Relaxed structures from a DFT study of these cases:
- tetrakis(dimethylamido)hafnium adsorbed on a full inhibitor layer of butyl(dimethylamino)dimethylsilane (bound by SiMe2(nBu)(NMe2) → SiC8H20N* + ½ H2; 1.3 per nm²) on bare Cu(111)
- the reaction Hf(NMe2)4 → Hf(NMe2)3* + NMe2* (Hf(NMe2)4 = tetrakis(dimethylamido)hafnium) at a full inhibitor layer of butyl(dimethylamino)dimethylsilane (bound by SiMe2(nBu)(NMe2) → SiC8H20N* + ½ H2; 1.3 per nm²) on bare Cu(111)
- the reaction Hf(NMe2)4 → C8H23HfN4* + H* (by C-H scission; Hf(NMe2)4 = tetrakis(dimethylamido)hafnium) at a full inhibitor layer of butyl(dimethylamino)dimethylsilane (bound by SiMe2(nBu)(NMe2) → SiC8H20N* + ½ H2; 1.3 per nm²) on bare Cu(111)
- the reaction [C8H20NSi]* + Hf(NMe2)4 → NMe2* + [C8H20NSi]Hf(NMe2)3* (Hf(NMe2)4 = tetrakis(dimethylamido)hafnium) at a full inhibitor layer of butyl(dimethylamino)dimethylsilane (bound by SiMe2(nBu)(NMe2) → SiC8H20N* + ½ H2; 1.3 per nm²) on bare Cu(111)
- tetrakis(dimethylamido)hafnium adsorbed on a full inhibitor layer of butyl(dimethylamino)dimethylsilane (bound by SiMe2(nBu)(NMe2) → SiC8H20N* + ½ H2; 1.3 per nm²), less one molecule per cell, on bare Cu(111)
- the reaction Hf(NMe2)4 → C8H23HfN4* + H* (by C-H scission; Hf(NMe2)4 = tetrakis(dimethylamido)hafnium) at a full inhibitor layer of butyl(dimethylamino)dimethylsilane (bound by SiMe2(nBu)(NMe2) → SiC8H20N* + ½ H2; 1.3 per nm²), less one molecule per cell, on bare Cu(111)

They can include metastable forms and reference structures, such as a clean host or a free molecule. Learned potentials proposed many of the starting structures, and made any amorphous part.

A slab (C24Cu108H64HfN6Si2), relaxed in r2SCAN+rVV10 with the first 54 atoms held:
205
Lattice="13.0813 0 0 -6.5407 11.3288 0 0 0 27.5" pbc="T T F"
Cu 2.907 0 6
Cu 7.267 0 6
Cu 11.628 0 6
Cu 0.727 1.259 6
Cu 5.087 1.259 6
Cu 9.448 1.259 6
Cu -1.454 2.518 6
Cu 2.907 2.518 6
Cu 7.267 2.518 6
Cu 0.727 3.776 6
Cu 5.087 3.776 6
Cu 9.448 3.776 6
Cu -1.454 5.035 6
Cu 2.907 5.035 6
Cu 7.267 5.035 6
Cu -3.634 6.294 6
Cu 0.727 6.294 6
Cu 5.087 6.294 6
Cu -1.454 7.553 6
Cu 2.907 7.553 6
Cu 7.267 7.553 6
Cu -3.634 8.811 6
Cu 0.727 8.811 6
Cu 5.087 8.811 6
Cu -5.814 10.07 6
Cu -1.453 10.07 6
Cu 2.907 10.07 6
Cu 1.454 0 8.055
Cu 5.814 0 8.055
Cu 10.174 0 8.055
Cu -0.727 1.259 8.055
Cu 3.634 1.259 8.055
Cu 7.994 1.259 8.055
Cu 1.454 2.518 8.055
Cu 5.814 2.518 8.055
Cu 10.174 2.518 8.055
Cu -0.727 3.776 8.055
Cu 3.634 3.776 8.055
Cu 7.994 3.776 8.055
Cu -2.907 5.035 8.055
Cu 1.454 5.035 8.055
Cu 5.814 5.035 8.055
Cu -0.727 6.294 8.055
Cu 3.634 6.294 8.055
Cu 7.994 6.294 8.055
Cu -2.907 7.553 8.055
Cu 1.454 7.553 8.055
Cu 5.814 7.553 8.055
Cu -5.087 8.811 8.055
Cu -0.727 8.811 8.055
Cu 3.634 8.811 8.055
Cu -2.907 10.07 8.055
Cu 1.454 10.07 8.055
Cu 5.814 10.07 8.055
Cu 2.176 1.242 10.1
Cu 10.892 1.245 10.082
Cu -0.008 2.506 10.08
Cu 4.363 2.483 10.111
Cu 8.716 2.503 10.075
Cu -2.167 3.792 10.126
Cu 2.176 3.769 10.079
Cu 6.536 3.76 10.073
Cu -0.013 5.028 10.096
Cu 4.353 5.026 10.081
Cu 8.726 5.036 10.126
Cu -2.205 6.277 10.137
Cu 2.156 6.284 10.114
Cu 6.528 6.28 10.086
Cu -0.006 7.537 10.081
Cu 4.358 7.543 10.091
Cu 8.721 7.509 10.119
Cu -2.174 8.795 10.115
Cu 2.183 8.801 10.077
Cu 6.537 8.801 10.086
Cu -4.363 10.067 10.098
Cu -0.011 10.083 10.135
Cu 4.358 10.059 10.09
Cu -2.196 11.319 10.082
Cu 2.141 11.317 10.136
Cu 6.531 11.318 10.09
Cu 6.518 1.224 10.161
Cu 0.706 1.234 12.124
Cu 9.465 1.253 12.108
Cu 2.876 2.53 12.11
Cu 7.263 2.525 12.095
Cu 11.63 2.496 12.109
Cu 0.734 3.726 12.1
Cu 9.442 3.739 12.099
Cu 5.073 3.756 12.096
Cu 2.905 5.018 12.118
Cu 7.226 5.014 12.102
Cu 5.07 6.275 12.13
Cu 2.908 7.538 12.125
Cu 7.223 7.537 12.11
Cu -1.445 7.555 12.131
Cu -3.677 8.774 12.082
Cu 0.756 8.814 12.071
Cu 5.079 8.794 12.139
Cu 2.929 10.046 12.114
Cu -1.486 10.056 12.132
Cu 7.246 10.052 12.127
Cu 5.082 11.314 12.132
Cu 5.032 1.217 12.225
Cu -1.424 5.04 12.227
Cu 0.742 6.265 12.162
Cu -3.67 11.323 12.16
Cu 9.404 6.246 12.332
Cu 7.297 0.011 12.355
C 4.404 0.083 13.894
C -0.779 6.221 13.879
H -0.925 7.315 14.047
H -2.019 10.317 14.067
H 3.39 0.287 14.278
H 0.238 6.043 14.271
H 6.221 3.061 14.454
H 10.642 3.184 14.485
N 7.219 0.065 14.621
H 3.705 2.964 14.629
N 9.482 6.153 14.614
H 8.385 7.954 14.558
H 1.666 9.523 14.571
H 9.3 0.412 14.732
H 0.063 3.432 14.701
H 4.902 5.135 14.676
H 7.421 5.711 14.721
H 12.11 1.194 14.782
H 8.307 1.867 14.802
H 8.48 4.3 14.777
H 2.408 5.088 14.765
H -2.96 8.169 14.761
H 3.815 9.082 14.818
H -0.081 9.422 14.791
H 1.516 1.445 15
H 5.731 7.505 14.956
Si 5.63 0.744 15.125
C 8.37 0.829 15.131
C 8.369 5.331 15.116
Si -1.985 5.544 15.122
C -3.81 7.545 15.051
C 0.81 9.994 15.063
C 5.723 2.603 15.322
C -1.986 3.687 15.352
H 4.897 10.331 15.429
C 4.338 3.238 15.488
C -0.567 3.145 15.558
C 4.385 4.759 15.571
C 3.001 5.382 15.641
H 6.727 8.795 15.64
C -0.52 1.627 15.686
H 3.055 6.475 15.651
C 4.205 9.536 15.749
H 0.93 0.008 15.843
C 0.899 1.102 15.838
C 6.009 8.003 15.903
H -3.946 7.613 16.139
H 8.422 0.798 16.231
H 6.347 2.836 16.197
H 10.47 3.436 16.22
H 8.314 5.348 16.216
H 0.953 9.93 16.151
H 3.374 9.998 16.284
H 3.833 2.837 16.376
H -0.105 3.602 16.442
H 4.985 5.073 16.434
H 11.938 1.308 16.53
H 2.46 5.047 16.533
H 6.524 7.267 16.529
N 4.863 8.558 16.579
C 5.206 0.057 16.825
H 1.361 1.461 16.763
C -1.59 6.281 16.807
H -1.473 7.366 16.774
H -1.487 10.304 16.819
H 4.275 0.513 17.175
H -0.648 5.864 17.173
H 5.979 0.286 17.565
H -2.36 6.047 17.55
H 1.796 7.007 17.71
H 0.697 8.386 17.723
H 6.409 10.503 18.053
H 6.469 4.962 18.308
C 1.393 7.804 18.346
H 4.065 4.23 18.503
Hf 4.379 8.096 18.492
H 6.892 6.582 18.894
N 2.453 8.631 18.884
N 4.834 6.15 18.958
H 1.304 10.398 19.024
C 6.217 5.734 19.054
H 0.794 7.325 19.136
C 6.5 10.351 19.129
C 3.934 5.052 19.225
H 2.892 5.378 19.17
H -5.53 10.108 19.352
N 5.604 9.304 19.566
C 1.935 9.743 19.647
H 6.28 11.307 19.628
H 6.449 5.314 20.045
H 2.753 10.345 20.047
H 4.095 4.629 20.229
H 1.311 9.409 20.49
C 5.689 9.067 20.994
H 5.017 8.254 21.293
H 6.706 8.782 21.306
H 5.406 9.958 21.574

A slab (C24Cu108H64HfN6Si2), relaxed in r2SCAN+rVV10 with the first 54 atoms held:
205
Lattice="13.0813 0 0 -6.5407 11.3288 0 0 0 27.5" pbc="T T F"
Cu 2.907 0 6
Cu 7.267 0 6
Cu 11.628 0 6
Cu 0.727 1.259 6
Cu 5.087 1.259 6
Cu 9.448 1.259 6
Cu -1.454 2.518 6
Cu 2.907 2.518 6
Cu 7.267 2.518 6
Cu 0.727 3.776 6
Cu 5.087 3.776 6
Cu 9.448 3.776 6
Cu -1.454 5.035 6
Cu 2.907 5.035 6
Cu 7.267 5.035 6
Cu -3.634 6.294 6
Cu 0.727 6.294 6
Cu 5.087 6.294 6
Cu -1.454 7.553 6
Cu 2.907 7.553 6
Cu 7.267 7.553 6
Cu -3.634 8.811 6
Cu 0.727 8.811 6
Cu 5.087 8.811 6
Cu -5.814 10.07 6
Cu -1.453 10.07 6
Cu 2.907 10.07 6
Cu 1.454 0 8.055
Cu 5.814 0 8.055
Cu 10.174 0 8.055
Cu -0.727 1.259 8.055
Cu 3.634 1.259 8.055
Cu 7.994 1.259 8.055
Cu 1.454 2.518 8.055
Cu 5.814 2.518 8.055
Cu 10.174 2.518 8.055
Cu -0.727 3.776 8.055
Cu 3.634 3.776 8.055
Cu 7.994 3.776 8.055
Cu -2.907 5.035 8.055
Cu 1.454 5.035 8.055
Cu 5.814 5.035 8.055
Cu -0.727 6.294 8.055
Cu 3.634 6.294 8.055
Cu 7.994 6.294 8.055
Cu -2.907 7.553 8.055
Cu 1.454 7.553 8.055
Cu 5.814 7.553 8.055
Cu -5.087 8.811 8.055
Cu -0.727 8.811 8.055
Cu 3.634 8.811 8.055
Cu -2.907 10.07 8.055
Cu 1.454 10.07 8.055
Cu 5.814 10.07 8.055
Cu 2.176 1.24 10.099
Cu 10.891 1.243 10.082
Cu -0.009 2.505 10.08
Cu 4.363 2.482 10.11
Cu 8.715 2.501 10.075
Cu -2.168 3.79 10.125
Cu 2.175 3.768 10.079
Cu 6.535 3.759 10.073
Cu -0.013 5.027 10.096
Cu 4.352 5.025 10.081
Cu 8.725 5.035 10.127
Cu -2.207 6.275 10.136
Cu 2.155 6.283 10.114
Cu 6.527 6.278 10.087
Cu -0.007 7.535 10.08
Cu 4.358 7.542 10.091
Cu 8.72 7.507 10.121
Cu -2.176 8.793 10.114
Cu 2.182 8.8 10.077
Cu 6.536 8.799 10.086
Cu -4.364 10.066 10.098
Cu -0.012 10.082 10.134
Cu 4.357 10.058 10.09
Cu -2.197 11.318 10.081
Cu 2.14 11.316 10.136
Cu 6.53 11.316 10.09
Cu 6.517 1.223 10.161
Cu 0.705 1.232 12.123
Cu 9.463 1.251 12.108
Cu 2.875 2.53 12.109
Cu 7.262 2.524 12.096
Cu 11.629 2.494 12.108
Cu 0.733 3.724 12.099
Cu 9.441 3.738 12.1
Cu 5.072 3.756 12.095
Cu 2.904 5.017 12.118
Cu 7.225 5.013 12.103
Cu 5.07 6.274 12.131
Cu 2.908 7.537 12.125
Cu 7.222 7.535 12.112
Cu -1.446 7.554 12.129
Cu -3.677 8.772 12.083
Cu 0.754 8.812 12.069
Cu 5.078 8.793 12.14
Cu 2.929 10.044 12.113
Cu 7.246 10.05 12.128
Cu -1.489 10.054 12.128
Cu 5.08 11.312 12.133
Cu 5.029 1.215 12.223
Cu -1.426 5.038 12.224
Cu 0.741 6.263 12.162
Cu -3.671 11.322 12.161
Cu 9.403 6.245 12.338
Cu 7.294 0.008 12.356
C 4.394 0.09 13.897
C -0.774 6.216 13.877
H -0.914 7.309 14.047
H -2.047 10.323 14.072
H 3.385 0.313 14.284
H 0.243 6.032 14.268
H 6.242 3.049 14.45
H 10.63 3.186 14.493
N 7.212 0.043 14.61
H 3.724 2.967 14.626
N 9.489 6.157 14.617
H 8.389 7.958 14.573
H 1.639 9.491 14.562
H 9.297 0.355 14.739
H 0.051 3.411 14.682
H 4.923 5.132 14.666
H 7.426 5.722 14.736
H 12.081 1.18 14.796
H 8.327 1.827 14.801
H 8.48 4.307 14.779
H 2.43 5.096 14.78
H -2.954 8.173 14.758
H -0.112 9.408 14.754
H 3.751 9.005 14.899
H 1.489 1.411 14.971
H 5.71 7.51 14.981
C 0.782 9.967 15.045
Si 5.632 0.738 15.123
C 8.371 0.788 15.131
C 8.375 5.337 15.123
Si -1.978 5.544 15.122
C -3.801 7.548 15.057
C 5.741 2.596 15.319
C -1.988 3.687 15.355
C -0.571 3.135 15.55
C 4.36 3.239 15.485
H 4.767 10.322 15.482
C 4.414 4.759 15.567
H 6.687 8.848 15.597
C -0.533 1.618 15.69
C 3.032 5.386 15.651
H 3.091 6.478 15.663
C 0.886 1.086 15.827
C 4.136 9.484 15.818
C 6.013 8.033 15.906
H -5.631 11.322 15.851
H -3.927 7.617 16.146
H 0.906 9.893 16.134
H 8.414 0.757 16.231
H 6.366 2.824 16.193
H 10.475 3.442 16.229
H 8.327 5.349 16.223
H 3.853 2.84 16.374
H -0.094 3.596 16.425
H 5.024 5.072 16.423
H 3.292 9.892 16.379
H 11.935 1.31 16.546
H 2.5 5.051 16.548
H 6.586 7.328 16.518
N 4.878 8.551 16.629
H 1.366 1.46 16.736
C 5.216 0.053 16.825
C -1.572 6.283 16.804
H -1.44 7.367 16.766
H -1.508 10.305 16.814
H 4.305 0.534 17.194
H -0.633 5.856 17.169
H -2.342 6.062 17.55
H 6.008 0.254 17.554
H 1.932 7.1 17.655
H 0.824 8.456 17.88
H 6.473 10.487 18.099
H 6.563 4.896 18.234
C 1.527 7.79 18.405
H 4.159 4.193 18.487
Hf 4.498 8.051 18.559
H 7.027 6.498 18.842
C 6.345 5.657 19.003
N 4.966 6.094 18.956
H 0.935 7.194 19.117
N 2.585 8.534 19.057
C 4.057 5.004 19.227
H 3.019 5.346 19.202
C 6.621 10.307 19.165
H -5.394 10.086 19.33
H 1.42 10.244 19.484
N 5.775 9.223 19.613
H 6.4 11.242 19.703
H 6.599 5.211 19.978
C 2.067 9.509 19.988
H 4.237 4.56 20.218
H 2.886 10.053 20.464
H 1.463 9.039 20.778
C 5.953 8.936 21.023
H 5.321 8.096 21.331
H 6.994 8.667 21.258
H 5.686 9.798 21.652

A slab (C24Cu108H64HfN6Si2), relaxed in r2SCAN+rVV10 with the first 54 atoms held:
205
Lattice="13.0813 0 0 -6.5407 11.3288 0 0 0 27.5" pbc="T T F"
Cu 2.907 0 6
Cu 7.267 0 6
Cu 11.628 0 6
Cu 0.727 1.259 6
Cu 5.087 1.259 6
Cu 9.448 1.259 6
Cu -1.454 2.518 6
Cu 2.907 2.518 6
Cu 7.267 2.518 6
Cu 0.727 3.776 6
Cu 5.087 3.776 6
Cu 9.448 3.776 6
Cu -1.454 5.035 6
Cu 2.907 5.035 6
Cu 7.267 5.035 6
Cu -3.634 6.294 6
Cu 0.727 6.294 6
Cu 5.087 6.294 6
Cu -1.454 7.553 6
Cu 2.907 7.553 6
Cu 7.267 7.553 6
Cu -3.634 8.811 6
Cu 0.727 8.811 6
Cu 5.087 8.811 6
Cu -5.814 10.07 6
Cu -1.453 10.07 6
Cu 2.907 10.07 6
Cu 1.454 0 8.055
Cu 5.814 0 8.055
Cu 10.174 0 8.055
Cu -0.727 1.259 8.055
Cu 3.634 1.259 8.055
Cu 7.994 1.259 8.055
Cu 1.454 2.518 8.055
Cu 5.814 2.518 8.055
Cu 10.174 2.518 8.055
Cu -0.727 3.776 8.055
Cu 3.634 3.776 8.055
Cu 7.994 3.776 8.055
Cu -2.907 5.035 8.055
Cu 1.454 5.035 8.055
Cu 5.814 5.035 8.055
Cu -0.727 6.294 8.055
Cu 3.634 6.294 8.055
Cu 7.994 6.294 8.055
Cu -2.907 7.553 8.055
Cu 1.454 7.553 8.055
Cu 5.814 7.553 8.055
Cu -5.087 8.811 8.055
Cu -0.727 8.811 8.055
Cu 3.634 8.811 8.055
Cu -2.907 10.07 8.055
Cu 1.454 10.07 8.055
Cu 5.814 10.07 8.055
Cu 2.179 1.243 10.102
Cu 10.894 1.247 10.078
Cu -0.006 2.506 10.081
Cu 4.363 2.483 10.121
Cu 8.714 2.503 10.072
Cu -2.169 3.792 10.124
Cu 2.175 3.767 10.08
Cu 6.531 3.763 10.075
Cu -0.016 5.026 10.098
Cu 4.351 5.019 10.08
Cu 8.721 5.038 10.125
Cu -2.206 6.277 10.134
Cu 2.162 6.29 10.128
Cu 6.53 6.282 10.08
Cu 0 7.539 10.096
Cu 4.344 7.544 10.099
Cu 8.724 7.515 10.115
Cu -2.169 8.796 10.12
Cu 2.181 8.8 10.055
Cu 6.542 8.804 10.074
Cu -4.359 10.069 10.094
Cu -0.003 10.074 10.146
Cu 4.344 10.059 10.097
Cu -2.191 11.318 10.087
Cu 2.149 11.305 10.144
Cu 6.531 11.319 10.088
Cu 6.519 1.226 10.152
Cu 0.708 1.235 12.127
Cu 9.471 1.253 12.101
Cu 2.876 2.529 12.122
Cu 7.26 2.534 12.091
Cu 11.632 2.502 12.103
Cu 0.733 3.727 12.109
Cu 9.436 3.746 12.095
Cu 5.072 3.753 12.119
Cu 2.91 5.012 12.13
Cu 7.219 5.016 12.108
Cu 5.074 6.265 12.109
Cu -1.453 7.548 12.139
Cu 7.223 7.539 12.107
Cu -3.678 8.78 12.082
Cu 0.753 8.814 12.114
Cu 5.108 8.803 12.106
Cu -1.472 10.053 12.144
Cu 7.255 10.059 12.122
Cu 5.079 11.316 12.129
Cu 5.038 1.215 12.24
Cu -1.45 5.043 12.236
Cu 0.734 6.238 12.156
Cu 2.908 7.536 12.176
Cu 2.931 10.042 12.17
Cu -3.665 11.323 12.156
Cu 7.297 0.039 12.322
Cu 9.379 6.265 12.316
H 2.169 8.757 13.092
C 4.475 0.018 13.902
C -0.905 6.201 13.915
H -1.011 7.304 14.063
H -1.874 10.257 14.064
H 3.441 0.151 14.268
H 0.111 5.994 14.295
H 4.197 7.286 14.321
H 10.407 3.246 14.457
H 5.871 3.169 14.59
H 8.295 8.062 14.633
N 7.291 0.291 14.724
H 9.288 0.954 14.749
H 11.907 1.21 14.653
H 8.088 2.244 14.663
H 3.443 2.817 14.744
N 9.353 6.24 14.687
H 5.1 10.041 14.743
H -0.168 3.44 14.772
H 8.262 4.437 14.791
H 7.278 5.897 14.784
H -3.045 8.243 14.81
H 2.128 10.045 14.826
H 1.284 1.493 15.022
H 0.447 9.535 14.963
C 8.305 1.275 15.114
Si -2.136 5.564 15.149
C -3.901 7.635 15.117
C 3.584 7.703 15.12
H 6 8.553 15.073
Si 5.619 0.75 15.163
C 8.208 5.459 15.167
C 1.158 10.316 15.245
H 4.228 5.086 15.321
H 2.611 7.27 15.318
C 5.472 2.597 15.439
C 10.851 3.703 15.353
H 1.79 4.653 15.375
C 5.305 9.276 15.509
C -0.787 1.587 15.611
C -0.837 3.11 15.581
C 4.011 2.984 15.672
H 0.714 -0.001 15.751
C 0.637 1.088 15.808
N 4.052 8.641 15.911
C 3.812 4.432 16.099
H 8.367 1.392 16.208
H 10.19 3.458 16.195
H -4.018 7.713 16.209
H 6.077 2.867 16.316
C 2.338 4.742 16.318
H 8.157 5.437 16.268
H 1.247 10.332 16.346
H 11.625 1.197 16.389
H 3.554 2.333 16.429
H 5.779 9.767 16.366
H -0.408 3.504 16.511
H 2.174 5.746 16.717
H 1.044 1.41 16.773
C -1.676 6.259 16.842
H -1.569 7.346 16.814
H -1.264 10.197 16.795
C -1.305 11.289 16.836
H 1.896 4.034 17.024
H 4.386 4.626 17.014
H 6.085 6.896 16.957
H -0.711 5.845 17.149
H 4.225 0.233 17.151
H 5.924 0.296 17.619
H -2.407 6.01 17.619
C 6.259 6.925 18.033
Hf 3.756 8.873 18.006
H 9.902 1.4 18.189
H 7.278 7.306 18.202
H 8.646 0.175 18.383
H 6.231 5.889 18.401
H -0.033 8.208 18.374
H 0.831 9.745 18.389
H 12.251 0.795 18.523
N 4.073 10.787 18.618
N 5.268 7.745 18.691
N 2.046 8.05 18.718
C 9.619 0.502 18.758
H 1.166 6.139 18.913
C 0.786 8.758 18.855
H 6.126 10.464 18.974
C 5.37 11.245 19.089
H 2.906 6.196 19.226
C 1.97 6.744 19.352
H 9.49 0.802 19.808
H 0.518 8.901 19.911
C 5.418 7.771 20.134
H 11.876 0.202 20.151
H 1.762 6.835 20.428
H 6.397 8.168 20.436
H 5.31 6.768 20.571
H 4.653 8.41 20.595

A slab (C24Cu108H64HfN6Si2), relaxed in r2SCAN+rVV10 with the first 54 atoms held:
205
Lattice="13.0813 0 0 -6.5407 11.3288 0 0 0 27.5" pbc="T T F"
Cu 2.907 0 6
Cu 7.267 0 6
Cu 11.628 0 6
Cu 0.727 1.259 6
Cu 5.087 1.259 6
Cu 9.448 1.259 6
Cu -1.454 2.518 6
Cu 2.907 2.518 6
Cu 7.267 2.518 6
Cu 0.727 3.776 6
Cu 5.087 3.776 6
Cu 9.448 3.776 6
Cu -1.454 5.035 6
Cu 2.907 5.035 6
Cu 7.267 5.035 6
Cu -3.634 6.294 6
Cu 0.727 6.294 6
Cu 5.087 6.294 6
Cu -1.454 7.553 6
Cu 2.907 7.553 6
Cu 7.267 7.553 6
Cu -3.634 8.811 6
Cu 0.727 8.811 6
Cu 5.087 8.811 6
Cu -5.814 10.07 6
Cu -1.453 10.07 6
Cu 2.907 10.07 6
Cu 1.454 0 8.055
Cu 5.814 0 8.055
Cu 10.174 0 8.055
Cu -0.727 1.259 8.055
Cu 3.634 1.259 8.055
Cu 7.994 1.259 8.055
Cu 1.454 2.518 8.055
Cu 5.814 2.518 8.055
Cu 10.174 2.518 8.055
Cu -0.727 3.776 8.055
Cu 3.634 3.776 8.055
Cu 7.994 3.776 8.055
Cu -2.907 5.035 8.055
Cu 1.454 5.035 8.055
Cu 5.814 5.035 8.055
Cu -0.727 6.294 8.055
Cu 3.634 6.294 8.055
Cu 7.994 6.294 8.055
Cu -2.907 7.553 8.055
Cu 1.454 7.553 8.055
Cu 5.814 7.553 8.055
Cu -5.087 8.811 8.055
Cu -0.727 8.811 8.055
Cu 3.634 8.811 8.055
Cu -2.907 10.07 8.055
Cu 1.454 10.07 8.055
Cu 5.814 10.07 8.055
Cu 2.186 8.795 10.047
Cu 2.167 1.237 10.096
Cu 6.52 1.221 10.148
Cu 10.889 1.232 10.082
Cu -0.016 2.5 10.08
Cu 4.356 2.481 10.109
Cu 8.714 2.5 10.072
Cu -2.174 3.785 10.124
Cu 2.166 3.759 10.072
Cu 6.527 3.754 10.072
Cu -0.02 5.022 10.09
Cu 4.346 5.018 10.08
Cu 8.722 5.033 10.122
Cu -2.212 6.274 10.122
Cu 2.16 6.284 10.114
Cu 6.521 6.272 10.076
Cu 0.001 7.541 10.078
Cu 4.354 7.548 10.119
Cu 8.717 7.511 10.101
Cu -2.175 8.797 10.099
Cu 6.507 8.797 10.101
Cu 4.358 10.025 10.139
Cu -4.375 10.063 10.085
Cu -0.004 10.076 10.138
Cu -2.203 11.316 10.072
Cu 2.149 11.303 10.14
Cu 6.518 11.311 10.09
Cu 0.696 1.23 12.124
Cu 9.465 1.25 12.099
Cu 2.86 2.522 12.108
Cu 7.261 2.531 12.085
Cu 11.623 2.496 12.109
Cu 0.72 3.722 12.102
Cu 5.062 3.743 12.113
Cu 9.437 3.744 12.101
Cu 2.895 5 12.11
Cu 7.225 5 12.101
Cu 0.719 6.235 12.139
Cu 5.064 6.236 12.111
Cu 2.886 7.521 12.143
Cu 7.24 7.513 12.068
Cu -1.45 7.564 12.1
Cu -3.68 8.783 12.053
Cu 0.753 8.82 12.094
Cu 2.908 10.036 12.149
Cu -1.48 10.06 12.117
Cu 7.247 10.056 12.105
Cu -3.675 11.32 12.15
Cu 5.07 11.3 12.135
Cu 5.024 1.215 12.198
Cu -1.451 5.051 12.217
Cu 9.392 6.264 12.321
Cu 7.283 0.044 12.352
Cu 5.098 8.726 12.37
H 2.157 8.754 13.066
C -0.825 6.346 13.84
C 4.456 0.022 13.85
H -0.948 7.449 13.978
H -1.853 10.275 14.034
H 3.422 0.131 14.229
H 0.197 6.177 14.221
C 5.255 8.174 14.393
H 4.509 10.825 14.35
H 10.653 3.331 14.526
H 5.025 7.104 14.502
H -4.689 8.177 14.534
H 6.34 8.314 14.502
H 9.26 0.881 14.635
H 6.16 3.185 14.566
N -3.629 6.35 14.6
H -2.941 8.355 14.648
N 7.238 0.291 14.671
H 8.115 2.217 14.719
H 4.459 2.902 14.683
H 0.056 3.776 14.665
H 2.802 6.292 14.722
H -0.714 1.458 14.806
H 7.381 5.978 14.775
H 8.404 4.54 14.85
H 0.264 9.555 14.928
H 1.979 9.953 14.859
H 1.726 1.945 14.963
C -3.789 7.76 14.998
Si 5.576 0.824 15.103
C 8.313 1.207 15.079
Si -2.024 5.724 15.111
C 5.409 2.694 15.199
C 8.33 5.584 15.158
C 1.011 10.293 15.234
N 4.521 8.956 15.32
C 4.838 10.353 15.306
C -1.985 3.872 15.375
H 3.104 4.666 15.351
H 5.921 10.53 15.374
C -0.52 3.448 15.545
H 1.511 5.403 15.54
C 2.587 5.616 15.56
C -0.306 1.952 15.697
C 1.169 1.602 15.843
H 1.326 0.524 15.934
H -3.872 7.868 16.087
H 4.339 10.88 16.124
H 8.437 1.23 16.172
H 10.515 3.603 16.267
H 8.306 5.642 16.257
H 1.062 10.324 16.329
H -0.077 3.961 16.408
H 5.095 4.409 16.458
H -0.877 1.583 16.557
C 5.37 3.353 16.582
H 1.605 2.085 16.724
H -1.451 7.577 16.71
H -1.508 10.336 16.726
C 5.101 0.097 16.774
H 7.497 3.621 16.751
N 2.981 6.2 16.822
C -1.612 6.499 16.777
H 6.909 8.334 16.764
H 4.11 0.472 17.049
Hf 3.882 8.004 17.028
H 4.568 2.905 17.18
H -0.688 6.06 17.163
C 6.665 3.302 17.384
H -2.394 6.32 17.522
H 5.788 0.355 17.584
H 6.891 2.273 17.68
C 6.862 8.187 17.847
H 3.096 4.379 17.9
H 1.543 5.222 18.021
C 2.632 5.373 17.955
H 7.532 7.349 18.098
H 0.957 7.76 18.127
N 2.576 9.092 18.147
H 6.357 5.223 18.328
N 5.503 7.937 18.271
H 7.281 9.085 18.327
H 0.495 9.459 18.312
H 2.353 11.191 18.358
H 4.019 10.59 18.464
C 6.588 4.194 18.617
C 1.252 8.706 18.584
C 2.98 10.359 18.718
H 2.956 5.838 18.892
H 7.523 4.196 19.179
H 5.794 3.861 19.292
C 5.414 7.751 19.703
H 1.204 8.591 19.678
H 2.906 10.349 19.816
H 5.984 6.872 20.041
H 4.375 7.616 20.013
H 5.811 8.623 20.246
